Relaxed structures from a DFT study of AlCl3 adsorbed on Si(111), with one OH on each top Si atom

They can include metastable forms and reference structures, such as a clean host or a free molecule. Learned potentials proposed many of the starting structures, and made any amorphous part.

A slab (AlCl3H18O9Si54), relaxed in r2SCAN+rVV10 with the first 27 atoms held:
85
Lattice="11.531 0 0 -5.7655 9.9862 0 0 0 32" pbc="T T F"
H 1.922 1.11 5
H 5.765 1.11 5
H 9.609 1.11 5
H 0 4.439 5
H 3.844 4.439 5
H 7.687 4.439 5
H -1.922 7.768 5
H 1.922 7.768 5
H 5.765 7.768 5
Si 1.922 1.11 6.495
Si 5.766 1.11 6.495
Si 9.609 1.11 6.495
Si 0 4.438 6.495
Si 3.844 4.438 6.495
Si 7.687 4.438 6.495
Si -1.922 7.767 6.495
Si 1.922 7.767 6.495
Si 5.766 7.767 6.495
Si 0 0 7.28
Si 3.844 0 7.28
Si 7.687 0 7.28
Si -1.922 3.329 7.28
Si 1.922 3.329 7.28
Si 5.766 3.329 7.28
Si -3.844 6.657 7.28
Si 0 6.657 7.28
Si 3.844 6.657 7.28
Si 3.84 0.007 9.626
Si 7.677 0.016 9.649
Si 11.522 0.003 9.627
Si 1.928 3.317 9.632
Si 5.775 3.326 9.649
Si 9.608 3.302 9.625
Si 0.013 6.667 9.604
Si 3.852 6.653 9.624
Si 7.672 6.66 9.625
Si -1.912 5.538 10.308
Si 0.004 2.216 10.431
Si 3.855 2.217 10.442
Si 1.924 5.546 10.378
Si -3.848 8.883 10.397
Si -0.015 8.873 10.415
Si 3.834 8.871 10.399
Si 7.691 2.233 10.501
Si 5.765 5.543 10.451
Si -1.86 5.523 12.617
Si 1.929 5.546 12.711
Si 3.815 8.848 12.74
Si -3.871 8.877 12.743
Si 0.006 2.2 12.792
Si 3.865 2.208 12.806
Si 5.749 5.552 12.828
Si -0.024 8.846 12.768
Si 7.709 2.214 12.912
Si 0.033 4.432 13.516
Si 7.756 4.517 13.494
Si -1.976 7.698 13.46
Si 1.895 7.738 13.542
Si 5.766 1.049 13.6
Si 9.646 1.038 13.59
Si 1.937 1.09 13.56
Si 3.8 4.434 13.568
Si 5.744 7.784 13.562
O -2.162 7.279 15.094
O 5.776 0.744 15.23
O 9.715 0.719 15.214
O 1.925 0.934 15.216
O 0.018 4.432 15.172
O 3.513 4.5 15.193
O 8.049 4.948 15.188
H -3.01 5.842 15.219
O 1.825 7.613 15.195
O 5.776 7.742 15.217
H 0.478 5.157 15.611
H 1.865 1.75 15.726
H -2.437 7.952 15.728
H 1.699 8.438 15.676
H 5.492 8.542 15.673
H 5.838 1.499 15.835
H 9.642 1.454 15.845
H 4.253 4.365 15.802
Al 7.824 4.387 16.913
Cl 5.896 3.431 16.957
Cl 9.314 2.958 17.401
Cl 7.935 6.166 18.023

A slab (AlCl3H18O9Si54), relaxed in r2SCAN+rVV10 with the first 27 atoms held:
85
Lattice="11.531 0 0 -5.7655 9.9862 0 0 0 32" pbc="T T F"
H 1.922 1.11 5
H 5.765 1.11 5
H 9.609 1.11 5
H 0 4.439 5
H 3.844 4.439 5
H 7.687 4.439 5
H -1.922 7.768 5
H 1.922 7.768 5
H 5.765 7.768 5
Si 1.922 1.11 6.495
Si 5.766 1.11 6.495
Si 9.609 1.11 6.495
Si 0 4.438 6.495
Si 3.844 4.438 6.495
Si 7.687 4.438 6.495
Si -1.922 7.767 6.495
Si 1.922 7.767 6.495
Si 5.766 7.767 6.495
Si 0 0 7.28
Si 3.844 0 7.28
Si 7.687 0 7.28
Si -1.922 3.329 7.28
Si 1.922 3.329 7.28
Si 5.766 3.329 7.28
Si -3.844 6.657 7.28
Si 0 6.657 7.28
Si 3.844 6.657 7.28
Si 3.833 0.022 9.615
Si 7.706 0.005 9.623
Si -1.919 3.329 9.621
Si 1.939 3.347 9.65
Si 5.76 3.33 9.633
Si 0.005 6.631 9.626
Si 7.684 6.653 9.618
Si 5.767 9.974 9.623
Si 3.826 6.657 9.651
Si -0.005 8.871 10.303
Si 0.013 2.212 10.366
Si 7.689 2.224 10.404
Si -1.93 5.546 10.409
Si 5.761 5.552 10.409
Si -3.834 8.87 10.39
Si 3.851 2.223 10.468
Si 1.914 5.557 10.522
Si 3.849 8.875 10.451
Si -0.046 8.865 12.61
Si 0.031 2.19 12.691
Si -3.822 8.871 12.73
Si 7.709 2.221 12.753
Si -1.945 5.532 12.757
Si 5.758 5.559 12.754
Si 3.868 8.887 12.829
Si 3.852 2.229 12.853
Si 1.884 5.541 12.948
Si 5.806 1.049 13.472
Si 9.646 1.142 13.547
Si 7.659 4.427 13.547
Si -1.908 7.746 13.517
Si 1.864 7.851 13.497
Si 1.926 1.083 13.553
Si -0.081 4.353 13.563
Si 3.881 4.465 13.629
Si 5.819 7.77 13.562
O 5.973 0.599 15.101
O 1.954 1.053 15.212
O 9.719 1.176 15.204
O -0.314 3.994 15.167
O 7.637 4.284 15.2
O -1.784 7.64 15.168
O 6.069 7.837 15.195
O 1.597 8.281 15.195
H 1.091 9.151 15.236
O 4.122 4.527 15.264
H 1.254 0.546 15.641
H 9.976 2.034 15.572
H 7.436 5.079 15.705
H -1.761 8.452 15.686
H 6.116 1.277 15.772
H 3.356 4.623 15.846
H -0.118 4.676 15.824
H 5.316 7.777 15.805
Al 1.893 7.739 16.922
Cl 1.595 5.62 16.976
Cl 3.902 8.182 17.433
Cl 0.445 8.84 17.985

A slab (H18O9Si54), relaxed in r2SCAN+rVV10 with the first 27 atoms held:
81
Lattice="11.531 0 0 -5.7655 9.9862 0 0 0 28" pbc="T T F"
H 1.922 1.11 5
H 5.765 1.11 5
H 9.609 1.11 5
H 0 4.439 5
H 3.844 4.439 5
H 7.687 4.439 5
H -1.922 7.768 5
H 1.922 7.768 5
H 5.765 7.768 5
Si 1.922 1.11 6.495
Si 5.766 1.11 6.495
Si 9.609 1.11 6.495
Si 0 4.438 6.495
Si 3.844 4.438 6.495
Si 7.687 4.438 6.495
Si -1.922 7.767 6.495
Si 1.922 7.767 6.495
Si 5.766 7.767 6.495
Si 0 0 7.28
Si 3.844 0 7.28
Si 7.687 0 7.28
Si -1.922 3.329 7.28
Si 1.922 3.329 7.28
Si 5.766 3.329 7.28
Si -3.844 6.657 7.28
Si 0 6.657 7.28
Si 3.844 6.657 7.28
Si 0.001 0.001 9.628
Si 3.844 0 9.628
Si 7.687 0.001 9.628
Si -1.921 3.329 9.628
Si 1.922 3.33 9.628
Si 5.766 3.329 9.628
Si -3.843 6.658 9.628
Si 0.001 6.658 9.628
Si 3.844 6.658 9.628
Si 0.001 2.219 10.413
Si 3.845 2.219 10.412
Si 7.688 2.219 10.414
Si -1.921 5.548 10.412
Si 1.923 5.548 10.414
Si 5.767 5.548 10.413
Si -3.843 8.877 10.414
Si 0.001 8.877 10.414
Si 3.845 8.877 10.412
Si 0.001 2.191 12.767
Si 3.844 2.191 12.765
Si 7.688 2.191 12.769
Si -1.92 5.52 12.765
Si 1.923 5.52 12.769
Si 5.767 5.52 12.767
Si -3.843 8.848 12.768
Si 0.001 8.848 12.767
Si 3.844 8.848 12.764
Si 1.924 1.075 13.543
Si 5.766 1.075 13.543
Si 9.611 1.073 13.543
Si 0.001 4.403 13.543
Si 3.846 4.403 13.543
Si 7.69 4.404 13.543
Si -1.92 7.731 13.543
Si 1.924 7.733 13.543
Si 5.766 7.732 13.543
O 1.926 0.962 15.21
O 5.762 0.96 15.21
O 9.613 0.953 15.209
O -0.002 4.287 15.21
O 3.849 4.283 15.209
O 7.693 4.291 15.21
O -1.919 7.611 15.21
O 1.927 7.62 15.21
O 5.761 7.617 15.21
H 1.936 1.805 15.677
H 5.758 1.802 15.678
H 9.622 1.793 15.681
H -0.002 5.129 15.679
H 3.862 5.123 15.68
H 7.707 5.133 15.677
H -1.91 8.451 15.681
H 1.939 8.462 15.678
H 5.757 8.458 15.679
